Relaxed structures: amorphous SiO2/HfO2 with an oxide layer of 75% Pa and 25% Ta

Each slab has the added oxide between SiO2 below and HfO2 above. Learned potentials melted, quenched and relaxed it. DFT then relaxed only its middle, for up to 12 steps.

A slab (Hf24O116Pa6Si24Ta2), relaxed in r2SCAN:
172
Lattice="10.5 0 0 0 10.5 0 0 0 30" pbc="T T F"
O 5.556 5.339 5.407
O 2.915 6.08 5.434
O 3.831 10.454 5.447
O 4.749 7.971 5.528
O 6.627 9.704 5.551
O 1.243 9.675 5.681
Si 4.431 6.442 5.913
O 9.223 9.119 5.949
O 7.293 3.114 5.959
Si 5.069 9.499 5.986
O 1.045 4.351 6.068
O 0.517 7.113 6.066
Si 2.395 0.167 6.245
O 1.891 1.73 6.3
Si 1.555 5.878 6.324
O 9.864 2.401 6.371
Si 6.113 4.17 6.406
Si 0.204 8.68 6.458
Si 7.862 9.688 6.627
Si 0.844 2.901 6.804
Si 8.362 2.306 6.937
O 4.822 3.277 6.878
O 8.015 0.734 7.116
O 4.457 6.346 7.527
O 5.171 9.845 7.585
O 6.718 4.893 7.744
O 2.683 10.059 7.732
O 7.599 8.615 7.842
O 1.917 5.953 7.905
O 0.293 8.938 8.065
O 8.348 3.036 8.408
O 0.941 3.118 8.418
Si 4.509 2.993 8.458
Si 3.371 5.82 8.59
Si 4.021 10.445 8.567
O 3.85 1.557 8.657
Si 7.117 3.914 8.988
O 3.652 4.265 9.007
O 5.875 2.955 9.316
Si 7.47 9.035 9.421
O 0.43 0.669 9.523
Si 0.047 9.575 9.517
Si 0.741 2.253 9.77
O 3.508 6.746 9.897
O 9 9.337 9.867
O 6.837 10.49 9.882
O 4.009 9.907 10.095
O 6.574 7.919 10.162
O 7.741 4.337 10.454
O 10.056 2.959 10.581
O 2.057 2.488 10.669
O 0.852 8.747 10.659
Si 8.698 3.264 11.313
Si 6.959 0.564 11.408
Pa 4.854 7.336 11.423
O 7.882 1.881 11.53
O 5.455 5.344 11.724
Si 4.155 10.484 11.657
O 5.43 0.979 11.784
O 9.24 7.833 11.992
Si 0.367 7.889 11.958
O 2.803 0.633 12.239
Si 2.293 2.184 12.236
O 0.982 6.393 12.154
O 4.527 9.147 12.449
O 7.532 9.89 12.419
O 8.889 4.097 12.704
O 6.814 7.299 12.826
O 3.48 3.023 12.94
Si 8.031 8.414 12.896
O 0.948 2.525 13.074
O 3.51 6.829 13.116
Pa 6.853 5.01 13.192
O 1.006 8.507 13.33
O 6.085 3.278 13.846
Ta 1.853 6.821 13.915
O 8.607 8.379 14.424
O 2.042 4.867 14.52
O 9.16 2.29 14.626
Pa 0.156 3.759 14.617
O 10.375 6.218 14.71
O 5.283 5.462 14.765
Pa 4.038 3.438 14.907
O 7.859 5.974 15.094
Si 9.11 7.074 15.285
O 2.221 7.764 15.606
O 1.725 2.5 15.7
O 4.46 1.723 15.885
Pa 8.174 1.958 16.409
O 6.99 3.839 16.58
Pa 6.173 5.702 16.641
O 9.762 3.604 16.732
O 6.693 0.544 16.756
O 9.239 7.476 16.816
Si 3.065 8.416 16.793
O 3.08 10.101 16.754
O 4.425 4.335 16.898
O 4.492 7.551 16.939
O 9.982 0.641 17.02
Hf 1.585 1.186 17.081
Hf 4.889 0.637 17.611
O 3.083 2.024 18.262
O 2.542 8.255 18.339
O 8.273 5.613 18.523
O 8.447 2.077 18.63
O 0.559 1.98 18.727
O 5.636 2.213 18.659
O 0.316 5.689 18.698
O 5.32 9.323 18.736
O 8.301 9.339 18.689
O 5.657 5.725 18.755
Hf 9.499 7.43 18.818
O 0.26 9.264 18.754
Hf 9.601 4.024 18.884
O 3.181 5.605 18.887
Hf 4.234 3.814 18.959
Ta 9.544 0.292 19.066
Hf 4.261 7.358 19.134
O 2.768 0.198 20.163
Hf 1.661 5.625 20.229
Hf 1.692 9.033 20.225
Hf 6.793 9.283 20.188
Hf 1.844 1.935 20.283
Hf 6.912 2.142 20.261
Hf 7.053 5.661 20.264
O 8.064 7.435 20.28
O 2.819 3.692 20.378
O 8.111 3.897 20.359
O 8.157 0.471 20.463
O 0.289 3.928 20.604
O 5.544 3.916 20.626
O 0.294 7.376 20.615
O 2.881 7.423 20.641
O 0.228 0.398 20.679
O 5.602 7.449 20.683
O 5.691 0.476 20.754
O 1.449 2.154 22.34
O 6.699 2.154 22.338
O 1.45 5.654 22.342
O 6.7 5.655 22.339
O 1.453 9.148 22.344
O 6.701 9.151 22.34
O 4.173 2.162 22.533
O 9.422 2.152 22.532
O 4.171 5.664 22.535
O 9.423 5.657 22.536
O 4.173 9.159 22.535
O 9.424 9.153 22.535
Hf 0.038 0.404 22.822
Hf 5.288 0.409 22.821
Hf 0.037 3.905 22.822
Hf 5.287 3.912 22.821
Hf 0.041 7.405 22.827
Hf 5.29 7.411 22.824
Hf 2.702 2.16 23.924
Hf 7.95 2.153 23.922
Hf 2.702 5.66 23.927
Hf 7.953 5.654 23.924
Hf 2.705 9.158 23.928
Hf 7.953 9.153 23.924
O 1.407 0.41 24.297
O 3.848 0.411 24.346
O 6.655 0.408 24.296
O 9.098 0.404 24.346
O 1.406 3.91 24.297
O 3.849 3.911 24.348
O 6.656 3.908 24.296
O 9.097 3.902 24.345
O 1.411 7.404 24.303
O 6.66 7.405 24.298
O 3.854 7.412 24.354
O 9.102 7.405 24.352

A slab (Hf24O116Pa6Si24Ta2), relaxed in r2SCAN:
172
Lattice="10.5 0 0 0 10.5 0 0 0 30" pbc="T T F"
O 7.792 6.409 5.391
O 9.318 0.576 5.504
O 6.5 4.325 5.544
O 5.131 6.697 5.499
O 0.735 9.336 5.528
O 4.4 3.028 5.581
O 9.634 3.344 5.675
O 7.236 1.981 5.83
O 1.735 3.892 5.766
O 2.828 7.731 5.788
O 10.344 5.91 5.882
Si 6.416 5.857 5.965
Si 5.953 2.95 6.146
O 9.013 8.357 6.144
Si 8.843 1.992 6.165
Si 9.833 9.723 6.241
Si 0.259 4.372 6.285
Si 9.035 6.769 6.346
Si 2.049 9.017 6.386
Si 3.193 3.701 6.494
O 2.794 10.474 6.493
Si 3.943 6.858 6.601
O 3.531 5.275 6.975
O 3.059 2.506 7.616
O 6.294 5.914 7.595
O 9.304 1.963 7.734
O 5.747 2.725 7.735
Si 2.815 0.906 7.846
O 4.352 7.884 7.838
O 9.842 10.011 7.841
O 0.318 4.396 7.913
O 8.743 6.346 7.919
O 1.593 8.544 7.868
O 1.346 0.961 8.537
Si 10.226 0.905 8.568
O 3.918 0.04 8.731
Si 7.461 5.685 8.697
Si 2.777 7.779 8.744
O 7.516 4.09 9.014
O 2.145 6.292 8.973
Si 6.22 3.125 9.218
Si 1.004 5.125 9.221
O 9.84 1.103 10.091
O 5.126 4.008 10.059
O 10.327 5.817 10.112
O 7.2 6.504 10.055
O 3.027 8.523 10.142
O 6.5 1.827 10.151
O 1.699 4.008 10.2
Si 3.99 9.848 10.195
O 5.49 9.263 10.35
O 8.097 9.798 10.903
O 3.476 0.312 11.391
Si 9.094 0.504 11.357
Si 6.632 9.382 11.471
Si 5.061 4.226 11.673
Si 10.255 6.132 11.701
Si 7.209 6.455 11.674
Si 6.628 1.682 11.797
Si 1.965 4.043 11.815
O 8.24 1.712 12.043
O 0.196 7.671 11.986
O 3.525 4.522 12.092
O 6.054 5.415 12.155
O 8.694 5.977 12.172
O 6.814 7.945 12.209
O 6.155 0.208 12.319
O 10.238 10.373 12.304
O 5.636 2.841 12.383
O 0.845 5.111 12.403
O 1.885 2.591 12.551
Si 0.05 8.934 12.993
Pa 2.905 0.858 13.384
O 1.509 9.241 13.656
O 9.371 8.594 14.044
O 3.97 9.757 14.039
O 7.32 1.408 14.634
O 3.488 6.391 14.657
O 3.786 2.013 14.865
Pa 2.863 8.356 15.243
O 7.549 4.367 15.566
O 1.461 4.806 15.937
O 7.299 7.577 15.876
O 2.288 0.147 16.038
O 9.875 0.122 15.966
O 0.714 7.824 16.005
Pa 9.079 8.73 16.129
Pa 3.64 4.929 16.154
Pa 7.383 2.202 16.28
O 4.536 8.536 16.417
O 5.415 5.763 16.592
Ta 7.356 5.808 16.714
Hf 3.927 1.283 16.841
O 5.761 0.442 16.948
O 5.293 3.036 16.924
O 9.31 6.28 16.859
Hf 0.674 1.149 17.103
O 9.486 2.523 17.079
Ta 0.736 6.124 17.067
O 2.664 6.657 17.092
O 2.257 2.564 17.214
O 7.867 9.56 17.685
Pa 5.819 8.954 18.016
O 7.474 4.4 18.203
O 7.031 7.01 18.477
O 0.84 10.18 18.479
O 3.68 10.175 18.474
O 3.888 4.649 18.629
O 0.559 4.723 18.557
O 0.737 7.317 18.731
O 7.448 2.04 18.813
O 4.04 2.116 18.92
O 0.488 2.149 19.042
Hf 9.211 3.319 19.017
Hf 5.701 3.397 19.048
O 4.064 7.675 19.024
Hf 2.258 3.398 19.216
Hf 2.288 8.696 19.164
O 5.883 10.156 19.968
O 9.143 4.927 20.232
O 5.821 4.921 20.323
Hf 4.071 6.136 20.313
Hf 7.491 6.302 20.333
Hf 0.443 0.618 20.399
Hf 4.041 0.702 20.351
Hf 7.571 0.739 20.412
Hf 0.406 6.104 20.353
O 9.214 10.184 20.363
O 2.213 4.943 20.529
O 2.262 10.061 20.655
O 2.336 2.12 20.809
O 5.731 2.138 20.799
O 9.182 2.209 20.789
O 9.238 7.335 20.836
O 2.214 7.436 20.812
O 5.798 7.364 20.893
O 0.502 0.987 22.473
O 3.999 0.988 22.473
O 7.5 0.988 22.474
O 0.502 6.238 22.465
O 4.003 6.239 22.465
O 7.504 6.239 22.466
O 0.502 3.514 22.663
O 3.999 3.514 22.66
O 7.501 3.515 22.662
O 0.502 8.765 22.663
O 4.007 8.767 22.662
O 7.505 8.768 22.659
Hf 2.254 7.651 22.945
Hf 5.755 7.651 22.946
Hf 9.252 7.65 22.948
Hf 2.25 2.397 22.955
Hf 5.75 2.399 22.952
Hf 9.25 2.399 22.954
Hf 4.001 4.987 24.048
Hf 0.503 4.986 24.05
Hf 7.502 4.987 24.05
Hf 0.503 10.234 24.056
Hf 4.005 10.234 24.056
Hf 7.504 10.235 24.056
O 2.25 1.027 24.431
O 5.747 1.031 24.429
O 9.254 1.029 24.429
O 2.251 6.279 24.418
O 5.752 6.282 24.42
O 9.255 6.28 24.422
O 2.252 3.837 24.48
O 5.75 3.841 24.474
O 9.251 3.839 24.477
O 2.255 9.085 24.476
O 5.757 9.088 24.478
O 9.25 9.086 24.48

A slab (Hf24O116Pa6Si24Ta2), relaxed in r2SCAN:
172
Lattice="10.5 0 0 0 10.5 0 0 0 30" pbc="T T F"
O 3.676 7.601 5.355
O 3.082 10.198 5.489
O 2.661 4.949 5.645
O 5.307 5.463 5.57
O 2.122 2.226 5.651
O 0.123 4.007 5.846
O 5.762 9.239 5.862
Si 3.829 6.07 5.952
Si 4.127 9.036 6.034
O 0.396 0.261 6.079
O 7.866 4.524 6.104
O 7.292 7.121 6.095
Si 1.979 0.696 6.227
O 8.884 2.026 6.205
Si 1.704 3.715 6.208
O 8.358 9.813 6.159
Si 9.169 3.607 6.529
Si 6.698 5.622 6.451
Si 7.172 8.71 6.527
Si 9.377 0.523 6.657
O 3.804 6.419 7.535
O 4.008 9.13 7.65
O 2.336 0.606 7.822
O 1.901 3.538 7.811
O 6.119 5.39 8.003
O 9.402 3.874 8.114
O 7.287 8.563 8.161
O 9.405 0.626 8.284
O 8.967 6.445 8.398
Si 3.455 10.267 8.646
Si 4.685 5.792 8.726
Si 9.754 5.168 9.019
O 0.86 5.498 9.071
Si 8.414 7.812 9.072
O 9.748 8.728 9.145
O 4.608 0.813 9.169
Si 2.028 4.367 9.164
O 3.617 4.72 9.396
Si 9.971 10.273 9.532
O 4.857 6.96 9.812
O 3.361 9.198 9.934
O 1.015 0.088 10.007
O 1.39 3.417 10.281
O 9.259 5.032 10.565
O 7.831 7.741 10.557
Si 4.571 1.13 10.803
Si 4.125 8.038 10.802
O 9.434 0.095 11.071
O 3.123 1.724 11.082
O 5.67 2.187 11.329
O 7.991 3.037 11.514
Si 0.509 0.267 11.589
Si 1.956 2.677 11.569
Si 8.22 4.618 11.723
O 6.913 5.639 11.698
Si 6.979 7.263 11.817
O 2.989 7.493 11.807
O 4.66 10.31 11.755
O 5.518 8.015 11.874
O 0.79 1.746 12.196
Si 6.98 2.015 12.304
O 7.064 0.403 12.538
O 2.488 3.82 12.542
O 1.15 9.679 12.565
O 8.723 4.939 13.243
O 7.655 7.874 13.213
O 10.292 7.437 13.294
Pa 1.85 7.927 13.562
Pa 5.54 9.835 13.618
O 7.101 2.58 13.823
O 4.268 1.027 14.074
Si 2.435 4.309 14.065
O 2.12 5.873 14.1
Si 9.027 7.865 14.19
O 3.772 8.612 14.403
O 1.41 3.275 14.831
O 3.841 3.847 14.76
Si 8.186 5.124 14.753
O 6.708 0.329 15.144
O 9.347 9.149 15.103
O 6.659 5.37 15.261
O 8.79 6.595 15.269
O 1.8 10.455 15.285
Ta 7.676 1.975 15.631
O 8.814 3.884 15.592
Pa 3.147 1.573 15.688
O 9.67 1.602 15.706
O 6.486 8.325 15.902
O 1.395 7.921 16.092
Hf 5.015 4.506 16.274
O 4.148 6.382 16.283
O 6.339 2.996 16.352
Ta 0.119 3.327 16.412
O 4.415 10.376 16.545
O 0.578 5.122 16.59
Pa 0.201 10.19 16.633
Pa 3.448 8.244 16.822
O 1.407 1.948 17.007
Hf 6.365 10.043 17.139
O 7.691 0.978 17.284
O 3.861 2.982 17.269
Pa 7.197 6.937 17.281
Hf 0.515 6.769 17.774
O 5.911 5.283 17.991
O 10.161 8.593 17.999
O 9.708 3.273 18.109
O 5.257 8.096 18.086
O 2.196 9.897 18.072
O 9.002 6.066 18.155
O 7.737 8.815 18.195
O 10.024 0.557 18.496
O 2.402 7.167 18.456
O 2.128 4.538 18.888
O 5.761 10.354 19.099
Hf 3.228 2.886 19.225
O 5.504 2.972 19.406
Hf 9.901 2.265 19.735
Hf 9.05 9.716 19.658
O 1.432 1.799 19.802
O 0.398 6.502 19.917
O 7.106 6.629 19.894
Hf 5.777 4.975 20.023
Hf 2.24 10.398 20.049
O 8.143 1.178 20.097
Hf 5.617 8.325 20.052
Hf 9.104 5.536 20.176
Hf 2.476 5.936 20.159
O 4.44 6.596 20.194
O 3.85 1.242 20.273
Hf 5.987 1.313 20.334
O 10.431 4.006 20.643
O 0.394 9.518 20.606
O 7.578 4.146 20.652
O 3.824 4.227 20.696
O 3.836 9.149 20.669
O 7.391 9.151 20.745
O 2.168 0.136 22.292
O 5.668 0.139 22.287
O 9.159 0.138 22.289
O 2.17 5.387 22.297
O 5.672 5.39 22.298
O 9.161 5.388 22.3
O 2.172 2.859 22.485
O 5.669 2.861 22.491
O 9.167 2.862 22.488
O 2.171 8.108 22.488
O 5.674 8.108 22.491
O 9.17 8.108 22.488
Hf 0.42 3.975 22.777
Hf 3.921 3.975 22.779
Hf 7.418 3.978 22.782
Hf 0.42 9.223 22.773
Hf 3.923 9.222 22.772
Hf 7.42 9.224 22.772
Hf 2.17 1.386 23.875
Hf 5.669 1.384 23.875
Hf 9.166 1.387 23.874
Hf 2.171 6.638 23.88
Hf 5.672 6.637 23.885
Hf 9.169 6.639 23.884
O 0.413 0.091 24.245
O 3.922 0.088 24.245
O 7.415 0.091 24.246
O 0.421 2.531 24.297
O 3.917 2.531 24.304
O 7.418 2.533 24.305
O 0.421 5.341 24.252
O 3.921 5.341 24.254
O 7.417 5.341 24.262
O 0.421 7.784 24.303
O 3.921 7.783 24.302
O 7.423 7.786 24.307

A slab (Hf24O116Pa6Si24Ta2), relaxed in r2SCAN:
172
Lattice="10.5 0 0 0 10.5 0 0 0 30" pbc="T T F"
O 2.317 4.683 5.272
O 10.159 4.002 5.434
O 4.77 3.497 5.465
O 4.715 6.122 5.543
O 7.372 3.883 5.824
Si 3.841 4.795 5.864
O 1.594 2.268 6.046
Si 1.159 3.825 6.061
O 6.919 7.622 6.076
O 6.469 1.469 6.298
Si 6.066 3.047 6.348
O 2.811 0.039 6.418
Si 8.874 3.632 6.386
O 8.157 9.908 6.419
Si 5.41 7.195 6.553
O 4.389 8.449 6.621
O 8.982 2.022 6.679
O 9.612 7.793 6.833
Si 7.846 0.887 6.975
Si 8.081 8.376 6.96
Si 2.26 1.358 7.195
Si 3.17 9.232 7.311
O 3.602 4.779 7.463
O 1.856 8.238 7.478
O 1.033 4.197 7.647
O 8.996 4.578 7.709
O 5.712 3.369 7.92
O 3.384 2.216 8.007
Si 0.318 7.854 7.954
O 5.585 6.609 8.068
O 1.217 0.791 8.297
Si 4.162 3.597 8.406
O 7.567 8.204 8.519
O 7.768 0.681 8.56
Si 10.361 4.846 8.561
O 0.245 6.421 8.727
O 3.718 9.927 8.688
O 10.392 9.069 8.93
Si 6.39 7.43 9.213
Si 0.428 0.073 9.504
O 10.219 4.015 9.945
O 5.674 8.708 9.906
Si 7.15 1.233 9.97
O 5.542 1.439 10.027
O 4.215 3.797 9.977
O 7.855 2.689 10.091
Si 4.117 9.027 10.093
O 10.048 1.304 10.211
O 7.006 6.47 10.338
Si 9.386 2.777 10.612
O 3.631 7.47 10.554
O 1.428 10.143 10.699
Si 4.518 2.439 10.83
O 3.044 1.793 11.001
O 7.574 0.281 11.232
O 3.87 9.92 11.406
Si 2.557 0.371 11.599
Si 7.249 6.897 11.878
Si 4.021 6.764 12.002
O 5.2 2.817 12.227
O 9.169 3.171 12.182
O 7.871 8.355 12.198
O 3.908 5.202 12.308
O 8.186 5.752 12.48
O 5.697 7.03 12.45
Si 7.877 9.942 12.579
O 2.065 0.618 13.1
Si 8.598 4.338 13.212
O 3.395 7.627 13.202
O 9.261 10.318 13.336
O 6.708 10.196 13.736
Pa 4.944 4.039 13.929
O 7.223 3.966 14.025
O 9.925 4.61 14.101
O 4.039 9.893 14.364
O 2.879 3.257 14.451
Pa 4.956 8.074 14.591
O 5.311 1.851 14.684
Si 6.441 0.732 15.026
Pa 2.98 1.074 14.983
O 4.783 5.979 14.966
O 0.634 1.8 15.238
Hf 0.836 3.879 15.226
Pa 9.867 0.093 15.382
O 7.878 1.302 15.575
O 1.475 9.738 15.827
O 6.712 7.916 16.096
O 9.123 8.959 16.108
O 5.738 10.367 16.203
O 5.15 4.019 16.314
O 1.979 5.185 16.313
O 3.689 7.887 16.309
O 10.209 3.933 16.814
O 7.639 5.529 16.787
O 3.338 1.62 16.905
Pa 7.091 3.63 17.231
O 10.004 6.766 17.207
Ta 8.255 7.343 17.306
Pa 3.988 5.591 17.381
Ta 2.121 8.766 17.395
Hf 5.734 9.093 17.717
Hf 0.68 5.183 18.051
O 3.592 9.645 18.11
O 5.936 2.23 18.227
O 5.369 7.197 18.224
O 2.22 7.029 18.261
O 7.657 8.993 18.378
O 0.802 9.528 18.466
Hf 4.096 1.111 18.704
O 2.647 4.466 18.69
O 5.694 4.758 18.679
O 7.977 6.603 19.186
O 7.993 3.369 19.256
O 5.69 10.343 19.296
O 0.358 3.531 19.372
O 2.292 1.106 19.499
O 0.269 6.419 19.703
O 9.177 0.809 19.946
O 4.183 2.668 20.12
Hf 5.944 6.582 20.105
Hf 6.118 3.153 20.234
O 4.025 6.452 20.199
Hf 0.416 10.244 20.323
Hf 2.184 3.065 20.354
Hf 7.579 10.082 20.368
Hf 2.15 6.733 20.554
Hf 9.464 3.001 20.686
O 9.336 8.868 20.696
Hf 9.161 6.763 20.817
O 6.622 8.284 21.023
O 6.775 1.457 21.072
O 6.416 4.927 21.128
O 1.449 8.55 21.074
O 0.716 1.695 21.18
O 1.718 4.889 21.192
O 9.313 4.851 21.258
O 2.667 3.203 22.715
O 7.918 3.2 22.719
O 2.663 6.71 22.713
O 7.915 6.699 22.717
O 2.669 10.201 22.711
O 7.92 10.194 22.719
O 0.142 3.203 22.907
O 5.394 3.201 22.913
O 0.138 6.703 22.907
O 5.39 6.701 22.91
O 0.143 10.202 22.906
O 5.395 10.201 22.912
Hf 1.26 1.452 23.196
Hf 6.51 1.45 23.205
Hf 1.256 4.955 23.198
Hf 6.506 4.953 23.203
Hf 1.259 8.453 23.195
Hf 6.508 8.451 23.203
Hf 3.922 3.2 24.299
Hf 9.174 3.2 24.3
Hf 3.919 6.702 24.298
Hf 9.172 6.701 24.299
Hf 3.922 10.2 24.297
Hf 9.177 10.198 24.299
O 10.323 1.45 24.72
O 2.631 1.453 24.668
O 5.071 1.45 24.725
O 7.883 1.453 24.674
O 2.627 4.956 24.669
O 5.068 4.952 24.725
O 7.881 4.953 24.673
O 10.321 4.952 24.722
O 5.07 8.449 24.725
O 7.881 8.45 24.675
O 2.63 8.457 24.669
O 10.323 8.451 24.722

A slab (Hf24O116Pa6Si24Ta2), relaxed in r2SCAN:
172
Lattice="10.5 0 0 0 10.5 0 0 0 30" pbc="T T F"
O 1.498 8.148 5.301
O 4.139 8.991 5.431
O 9.318 9.075 5.403
O 3.448 6.298 5.721
O 6.758 9.815 5.67
Si 2.994 7.885 5.904
Si 0.307 8.926 6.092
O 0.81 10.486 6.195
Si 8.231 9.89 6.329
Si 5.265 9.789 6.357
O 5.073 0.924 6.531
O 8.931 0.849 6.72
O 4.364 3.748 6.761
O 0.397 2.699 6.973
Si 3.603 5.219 6.981
Si 0.012 1.104 7.083
Si 4.455 2.186 7.368
O 2.082 4.79 7.412
O 2.825 8.132 7.512
O 10.45 8.149 7.51
O 2.952 1.601 7.567
O 5.263 8.869 7.734
O 8.076 9.159 7.762
Si 1.056 3.74 8.082
O 4.382 6.175 8.089
O 8.307 6.559 8.181
Si 9.045 8.014 8.34
Si 4.171 7.804 8.37
O 0.596 0.721 8.582
O 5.297 2.321 8.767
Si 2.056 1.378 8.9
O 6.665 4.502 8.882
O 10.365 4.466 8.888
O 1.802 2.928 9.291
Si 7.631 5.707 9.425
Si 5.961 3.387 9.775
O 4.027 8.147 9.917
O 9.231 8.285 9.981
O 2.703 0.49 10.07
O 6.566 6.466 10.407
Si 10.205 4.608 10.491
O 8.725 5.248 10.538
O 8.029 10.481 10.508
O 7.052 2.52 10.624
O 5.003 4.324 10.723
O 5.337 0.628 10.768
O 0.982 5.507 10.852
Si 6.889 0.963 11.065
Si 8.693 9.173 11.265
O 10.247 3.358 11.53
Si 5.635 5.647 11.472
Si 3.76 7.987 11.495
Ta 3.647 0.868 11.665
O 2.915 2.6 11.801
O 2.277 7.467 11.767
O 4.741 6.85 12.079
Si 1.585 6.078 12.225
O 7.536 8.483 12.208
O 3.993 9.388 12.307
O 9.823 9.599 12.403
O 7.025 0.747 12.665
O 6.22 4.976 12.819
O 2.579 5.042 13.015
O 4.811 1.909 13.149
Si 9.853 3.068 13.084
O 0.301 6.405 13.147
O 9.573 1.506 13.242
O 2.522 0.692 13.294
O 8.563 3.951 13.461
Pa 2.872 3.107 13.848
Si 9.719 10.496 13.804
Si 6.122 1.31 13.869
O 0.56 3.439 14.172
Pa 6.65 8.591 14.155
O 1.716 8.109 14.468
Si 0.465 7.085 14.607
O 8.309 10.094 14.599
O 5.619 0.022 14.729
Pa 6.959 4.49 14.689
O 7.247 6.622 14.672
O 4.663 8.21 14.69
Pa 3.084 9.655 14.747
O 7.039 2.256 14.797
O 0.428 0.022 14.915
O 4.616 3.644 15.112
O 9.553 7.706 15.067
O 0.853 5.882 15.634
O 3.121 1.215 15.762
O 8.904 4.862 15.931
O 2.226 3.514 16.186
Ta 0.419 4.12 16.263
O 9.933 2.457 16.617
O 6.952 8.593 16.647
Pa 7.595 0.707 16.776
O 6.178 5.603 16.763
Pa 8.451 6.831 16.755
O 2.272 9.423 16.771
O 5.805 1.553 16.913
Hf 4.066 2.609 16.893
Hf 0.718 0.419 16.96
O 9.384 10.315 17.172
O 10.166 7.443 17.565
O 4.051 7.063 17.825
Si 5.099 5.814 17.96
O 0.517 4.48 18.169
O 4.442 4.354 18.282
O 0.847 1.712 18.556
O 7.895 2.007 18.579
O 8.367 4.759 18.577
Hf 2.689 8.475 18.554
O 4.419 9.57 18.578
O 7.301 10.137 18.681
O 4.022 1.89 18.765
Hf 6.147 8.504 18.772
O 0.905 9.673 18.753
Hf 9.604 2.973 18.886
O 8.052 7.569 19.047
O 5.956 6.419 19.249
O 1.502 7.082 19.483
Hf 10.047 8.086 19.459
Hf 4.263 0.301 20.24
Hf 4.438 3.329 20.15
Hf 0.931 5.291 20.206
Hf 7.77 5.641 20.152
Hf 0.944 0.573 20.303
Hf 7.676 0.74 20.316
O 9.583 1.541 20.406
O 2.688 9.381 20.534
O 5.854 1.603 20.553
O 9.827 4.051 20.638
O 2.652 4.249 20.633
O 9.725 6.499 20.565
O 6.198 4.224 20.665
O 6.064 9.362 20.659
O 9.642 9.555 20.722
O 2.704 1.483 20.757
O 0.902 0.138 22.341
O 4.387 0.13 22.336
O 7.907 0.132 22.341
O 0.903 5.387 22.336
O 4.403 5.383 22.339
O 7.885 5.386 22.341
O 0.897 2.864 22.538
O 4.396 2.854 22.522
O 7.891 2.86 22.528
O 0.902 8.11 22.528
O 4.4 8.106 22.53
O 7.903 8.11 22.538
Hf 2.65 3.977 22.82
Hf 6.142 3.979 22.823
Hf 9.644 3.975 22.821
Hf 2.651 9.228 22.822
Hf 6.15 9.221 22.82
Hf 9.653 9.229 22.827
Hf 0.898 1.391 23.925
Hf 4.394 1.39 23.917
Hf 7.894 1.393 23.919
Hf 0.902 6.643 23.919
Hf 4.399 6.64 23.923
Hf 7.898 6.639 23.925
O 2.646 0.099 24.297
O 6.144 0.099 24.283
O 9.652 0.101 24.299
O 2.651 2.542 24.348
O 6.141 2.54 24.348
O 9.64 2.54 24.347
O 6.144 5.347 24.302
O 9.647 5.35 24.287
O 2.651 5.35 24.291
O 2.649 7.792 24.349
O 6.148 7.79 24.35
O 9.654 7.79 24.351
